Relaxed structures from a DFT study of the (11-25)[1-100] symmetric tilt grain boundary in hcp Hf

They can include metastable forms and reference structures, such as a clean host or a free molecule. Learned potentials proposed many of the starting structures, and made any amorphous part.

One form of the boundary (Hf64), relaxed in r2SCAN:
64
Lattice="5.54 0 0 -2.77 9.4555 0 0 0 27.6073" pbc="T T T"
Hf 0.943 6.076 0.036
Hf 4.603 1.998 0.393
Hf -1.833 7.458 1.08
Hf 1.827 3.38 1.436
Hf 0.89 8.783 1.763
Hf -0.875 4.722 2.144
Hf 0.908 0.662 2.732
Hf 1.749 6.116 3.025
Hf 3.702 1.99 3.389
Hf -0.916 7.499 4.259
Hf 0.932 3.436 4.458
Hf 1.877 8.771 4.746
Hf 3.647 4.685 4.94
Hf 1.761 0.739 5.809
Hf 1.269 6.148 6.071
Hf 4.546 2.12 6.231
Hf 1.989 3.513 7.638
Hf -0.831 4.781 7.638
Hf -1.936 7.664 7.638
Hf 0.884 8.756 7.638
Hf 4.546 2.12 9.045
Hf 1.269 6.148 9.204
Hf 1.761 0.739 9.467
Hf 3.647 4.685 10.336
Hf 1.877 8.771 10.53
Hf 0.932 3.436 10.818
Hf -0.916 7.499 11.017
Hf 3.702 1.99 11.887
Hf 1.749 6.116 12.251
Hf 0.908 0.662 12.544
Hf -0.875 4.722 13.132
Hf 0.89 8.783 13.513
Hf 1.827 3.38 13.839
Hf -1.833 7.458 14.196
Hf 4.603 1.998 14.883
Hf 0.943 6.076 15.24
Hf 1.88 0.673 15.567
Hf 3.645 4.734 15.947
Hf 1.862 8.793 16.536
Hf 1.021 3.339 16.828
Hf -0.932 7.465 17.193
Hf 3.686 1.956 18.063
Hf 1.838 6.02 18.262
Hf 0.893 0.685 18.549
Hf -0.877 4.77 18.744
Hf 1.009 8.717 19.612
Hf 1.501 3.307 19.875
Hf -1.776 7.335 20.035
Hf 1.886 0.699 21.442
Hf 4.706 1.791 21.442
Hf 3.601 4.675 21.442
Hf 0.781 5.943 21.442
Hf -1.776 7.335 22.849
Hf 1.501 3.307 23.008
Hf 1.009 8.717 23.271
Hf -0.877 4.77 24.14
Hf 0.893 0.685 24.334
Hf 1.838 6.02 24.621
Hf 3.686 1.956 24.82
Hf -0.932 7.465 25.69
Hf 1.021 3.339 26.055
Hf 1.862 8.793 26.347
Hf 3.645 4.734 26.936
Hf 1.88 0.673 27.317

One form of the boundary (Hf68), relaxed in r2SCAN:
68
Lattice="5.54 0 0 -2.77 9.4555 0 0 0 29.3593" pbc="T T T"
Hf 0.942 6.042 0.215
Hf 4.582 2.031 0.689
Hf -1.812 7.425 1.123
Hf 1.828 3.414 1.597
Hf 0.909 8.787 2.036
Hf -0.875 4.726 2.393
Hf 0.898 0.695 2.697
Hf 1.835 6.051 3.307
Hf 3.784 2.07 3.647
Hf -0.933 7.423 4.032
Hf 0.931 3.447 4.834
Hf 1.852 8.84 5.051
Hf 3.669 4.73 5.358
Hf 1.893 0.648 5.538
Hf 1.02 6.143 6.4
Hf 4.289 2.1 6.678
Hf -1.777 7.542 6.848
Hf 0.849 0.745 8.246
Hf 1.955 3.627 8.246
Hf -0.868 4.713 8.246
Hf 0.799 8.914 8.246
Hf -1.777 7.542 9.643
Hf 4.289 2.1 9.813
Hf 1.02 6.143 10.091
Hf 1.893 0.648 10.953
Hf 3.669 4.73 11.134
Hf 1.852 8.84 11.44
Hf 0.931 3.447 11.658
Hf -0.933 7.423 12.46
Hf 3.784 2.07 12.845
Hf 1.835 6.051 13.184
Hf 0.898 0.695 13.795
Hf -0.875 4.726 14.098
Hf 0.909 8.787 14.456
Hf 1.828 3.414 14.894
Hf -1.812 7.425 15.369
Hf 4.582 2.031 15.802
Hf 0.942 6.042 16.277
Hf 1.861 0.668 16.715
Hf 3.645 4.729 17.073
Hf 1.872 8.76 17.376
Hf 0.935 3.405 17.987
Hf -1.014 7.385 18.327
Hf 3.703 2.033 18.712
Hf 1.839 6.008 19.513
Hf 0.918 0.615 19.731
Hf -0.899 4.726 20.037
Hf 0.877 8.808 20.218
Hf 1.75 3.312 21.08
Hf -1.519 7.356 21.358
Hf 4.547 1.914 21.528
Hf 1.971 0.541 22.925
Hf 3.638 4.743 22.925
Hf 0.815 5.829 22.925
Hf 1.921 8.711 22.925
Hf 4.547 1.914 24.323
Hf -1.519 7.356 24.493
Hf 1.75 3.312 24.771
Hf 0.877 8.808 25.633
Hf -0.899 4.726 25.814
Hf 0.918 0.615 26.12
Hf 1.839 6.008 26.337
Hf 3.703 2.033 27.139
Hf -1.014 7.385 27.524
Hf 0.935 3.405 27.864
Hf 1.872 8.76 28.474
Hf 3.645 4.729 28.778
Hf 1.861 0.668 29.135

One form of the boundary (Hf60), relaxed in r2SCAN:
60
Lattice="5.54 0 0 -2.77 9.4555 0 0 0 25.9415" pbc="T T T"
Hf 3.191 2.668 0.321
Hf 2.271 8.108 0.818
Hf 0.462 4.084 1.146
Hf -0.472 9.436 1.669
Hf 3.189 5.431 2.031
Hf 5.07 1.342 2.382
Hf 0.436 6.802 3.184
Hf 2.324 2.734 3.414
Hf -2.289 8.116 3.758
Hf -0.51 4.008 3.961
Hf 3.164 0.052 4.754
Hf 2.616 5.459 5.039
Hf 0.405 1.439 5.22
Hf 3.347 2.821 6.626
Hf 0.535 4.114 6.626
Hf -0.587 7 6.626
Hf 2.242 8.071 6.626
Hf 0.405 1.439 8.031
Hf 2.616 5.459 8.213
Hf 3.164 0.052 8.497
Hf -0.51 4.008 9.291
Hf -2.289 8.116 9.493
Hf 2.324 2.734 9.837
Hf 0.436 6.802 10.068
Hf 5.07 1.342 10.87
Hf 3.189 5.431 11.221
Hf -0.472 9.436 11.583
Hf 0.462 4.084 12.106
Hf 2.271 8.108 12.434
Hf 3.191 2.668 12.93
Hf -0.421 6.788 13.292
Hf 0.499 1.348 13.788
Hf 2.308 5.372 14.116
Hf 3.242 0.02 14.639
Hf -0.419 4.024 15.001
Hf -2.3 8.113 15.352
Hf 2.334 2.653 16.155
Hf 0.446 6.721 16.385
Hf 5.059 1.34 16.729
Hf 3.28 5.448 16.931
Hf -0.394 9.403 17.725
Hf 0.154 3.997 18.01
Hf 2.365 8.017 18.191
Hf 0.528 1.385 19.596
Hf 3.357 2.456 19.596
Hf 2.235 5.341 19.596
Hf -0.577 6.635 19.596
Hf 2.365 8.017 21.002
Hf 0.154 3.997 21.183
Hf -0.394 9.403 21.468
Hf 3.28 5.448 22.262
Hf 5.059 1.34 22.464
Hf 0.446 6.721 22.808
Hf 2.334 2.653 23.038
Hf -2.3 8.113 23.841
Hf -0.419 4.024 24.191
Hf 3.242 0.02 24.554
Hf 2.308 5.372 25.076
Hf 0.499 1.348 25.405
Hf -0.421 6.788 25.901

The cleaved cell (Hf64, net moment 2.8 μB), relaxed in r2SCAN:
64
Lattice="5.54 0 0 -2.77 9.4555 0 0 0 40.608" pbc="T T F"
Hf -0.92 4.745 6.978
Hf 0.898 8.774 7.348
Hf 1.866 3.431 7.726
Hf -1.846 7.447 8.166
Hf 4.591 2.092 8.559
Hf 0.889 6.115 8.894
Hf 1.869 0.68 9.289
Hf 3.667 4.765 9.763
Hf 1.873 8.778 10.172
Hf 0.937 3.33 10.575
Hf -0.915 7.486 11.066
Hf 3.686 2.027 11.524
Hf 1.826 6.109 11.939
Hf 0.909 0.719 12.346
Hf -0.901 4.748 12.741
Hf 0.944 8.805 13.212
Hf 1.813 3.403 13.569
Hf -1.844 7.446 14.007
Hf 4.6 2.012 14.554
Hf 0.918 6.092 14.911
Hf 1.889 0.698 15.311
Hf 3.67 4.737 15.637
Hf 1.852 8.818 16.243
Hf 1.008 3.364 16.557
Hf -0.925 7.465 16.939
Hf 3.699 1.986 17.752
Hf 1.843 6.046 17.953
Hf 0.898 0.703 18.274
Hf -0.88 4.784 18.469
Hf 0.996 8.739 19.301
Hf 1.529 3.335 19.584
Hf -1.803 7.356 19.763
Hf 4.73 1.804 21.137
Hf 0.808 5.966 21.142
Hf 1.905 0.72 21.162
Hf 3.624 4.682 21.169
Hf -1.748 7.34 22.565
Hf 1.514 3.328 22.725
Hf 1.044 8.733 22.971
Hf -0.862 4.786 23.865
Hf 0.911 0.699 24.04
Hf 1.869 6.043 24.356
Hf 3.714 1.974 24.521
Hf -0.905 7.464 25.396
Hf 1.039 3.365 25.767
Hf 1.857 8.816 26.063
Hf 3.685 4.734 26.702
Hf 1.891 0.709 27.011
Hf 0.961 6.103 27.395
Hf 4.618 2.019 27.723
Hf -1.832 7.483 28.308
Hf 1.807 3.407 28.727
Hf 0.919 8.805 29.074
Hf -0.871 4.78 29.576
Hf 0.925 0.639 30.019
Hf 1.89 6.07 30.426
Hf 3.698 2.052 30.826
Hf -0.902 7.443 31.328
Hf 0.913 3.418 31.764
Hf 1.838 8.848 32.042
Hf 3.698 4.734 32.453
Hf 1.88 0.722 32.873
Hf 0.919 6.091 33.252
Hf 4.619 2.021 33.63

The cleaved cell (Hf64, net moment 1 μB), relaxed in r2SCAN:
64
Lattice="5.54 0 0 -2.77 9.4555 0 0 0 40.608" pbc="T T F"
Hf 4.616 1.964 6.595
Hf 1.87 0.82 7.379
Hf 3.657 4.612 7.755
Hf 1.839 8.854 8.081
Hf 0.795 3.448 8.464
Hf -0.947 7.476 8.963
Hf 3.683 2.049 9.404
Hf 1.895 6.071 9.729
Hf 0.88 0.654 10.173
Hf -0.902 4.813 10.604
Hf 0.895 8.729 11.021
Hf 1.768 3.404 11.453
Hf -1.876 7.493 11.88
Hf 4.598 1.988 12.449
Hf 0.965 6.108 12.774
Hf 1.889 0.726 13.192
Hf 3.665 4.698 13.484
Hf 1.812 8.821 14.099
Hf 0.992 3.368 14.407
Hf -0.941 7.437 14.782
Hf 3.694 1.988 15.62
Hf 1.845 6.044 15.808
Hf 0.888 0.689 16.133
Hf -0.886 4.793 16.332
Hf 0.983 8.735 17.175
Hf 1.505 3.333 17.445
Hf -1.805 7.355 17.618
Hf 1.889 0.721 19.018
Hf 4.715 1.803 19.015
Hf 3.608 4.683 19.02
Hf 0.79 5.972 19.019
Hf -1.787 7.346 20.421
Hf 1.509 3.329 20.585
Hf 1.004 8.737 20.853
Hf -0.883 4.784 21.714
Hf 0.895 0.7 21.906
Hf 1.845 6.042 22.218
Hf 3.695 1.985 22.412
Hf -0.927 7.459 23.247
Hf 1.007 3.365 23.618
Hf 1.839 8.818 23.927
Hf 3.666 4.726 24.552
Hf 1.891 0.709 24.865
Hf 0.93 6.093 25.257
Hf 4.605 1.997 25.611
Hf -1.85 7.468 26.175
Hf 1.787 3.402 26.604
Hf 0.921 8.79 26.959
Hf -0.895 4.781 27.438
Hf 0.937 0.71 27.853
Hf 1.851 6.092 28.227
Hf 3.686 2.064 28.653
Hf -0.953 7.471 29.118
Hf 0.922 3.336 29.635
Hf 1.853 8.862 29.951
Hf 3.654 4.71 30.431
Hf 1.909 0.676 30.883
Hf 0.916 6.112 31.211
Hf 4.587 2.067 31.597
Hf -1.945 7.492 32.113
Hf 1.858 3.456 32.554
Hf 0.922 8.692 32.838
Hf -0.896 4.866 33.224
Hf 1.861 6.046 34.013
